LaNbB4 (P6/mmm)

This crystal was modelled from CaNbB4 (P6/mmm; itself a constructed crystal) by replacing Ca by La.

Structure relaxed by PBEsol in the program VASP. Relaxed separately: the machine-learned potential PET-OMat-S and r2SCAN (VASP).

Computing times, on virtual CPUs of a shared Intel Xeon server
Method | k-points | One run
PBEsol (VASP) | 15×15×5 | not given
r2SCAN (VASP) | 15×15×5 | not given
TM (VASP) | 15×15×5 | not given
HSE03 (VASP) | 12×12×4 | not given
HSE06 (VASP) | 12×12×4 | not given
RPA@r2SCAN (VASP) | n/a | not given
PET-OMat-S | n/a | under 1 s on 1 CPU
PBEsol+DMFT (w2dynamics) | 20×20×8 | 13 min on 8 CPUs
One run is the wall time to compute the 6-atom cell from scratch, at fixed geometry with those k-points, plus any analysis of its bands, orbitals and charges, which differs between methods. HSE03 (VASP) takes its exact exchange from every second k-point along each axis. HSE06 (VASP) takes its exact exchange from every second k-point along each axis. The RPA's time for a cell covers about twenty starts of its program, on the primitive cell and several k-meshes, which count as one run. DMFT's k-points and times are for primitive cells, which can have fewer atoms, and one run covers its bands and all the iterations of its loop.

The density of states is a broadened average over interpolated bands, and can be 20% or more from the value at the Fermi level itself.

Property | PBEsol | PET-OMat-S | r2SCAN
Formation energy (eV/atom) | −0.657 | −0.560 | −0.640
Volume per atom (Å³) | 10.95 | 11.27 | 11.21
Bulk modulus (GPa) | 206 | 212 | 199
Density of states at E_F (states/eV per atom) | 0.16 | n/a | 0.15
Shear modulus (GPa) | 204 | 220 | 200
Debye temperature from elasticity (K) | 795 | 830 | 791
Highest phonon at Γ (cm⁻¹) | 765 | 751 | 749

It has no band gap in PBEsol. It has none in HSE03 or HSE06 either. Dynamical mean-field theory (PBEsol+DMFT in w2dynamics; U = 3 eV and J = 0.48 eV on Nb d; no 4f states) describes the paramagnet at 600 K. Such results depend on U and J. The paramagnet is a Fermi liquid. It has a mass enhancement of 1.0 and no large unscreened d moment.

At 0 K, PBEsol finds no imaginary vibration at the zone centre. The RPA's numerical error is about 5 meV per atom in a crystal with a clear gap and 15 in one without, or at times three times that, so it doesn't resolve smaller differences. In RPA@r2SCAN (VASP), at the PBEsol geometry and so with some strain energy, this crystal's formation energy from the elements is −0.581 eV/atom.

Hexagonal, P6/mmm (No. 191), with a = 3.133 Å, c = 7.729 Å
B 4h (1/3, 2/3, 0.288)
La 1a (0, 0, 0)
Nb 1b (0, 0, 1/2)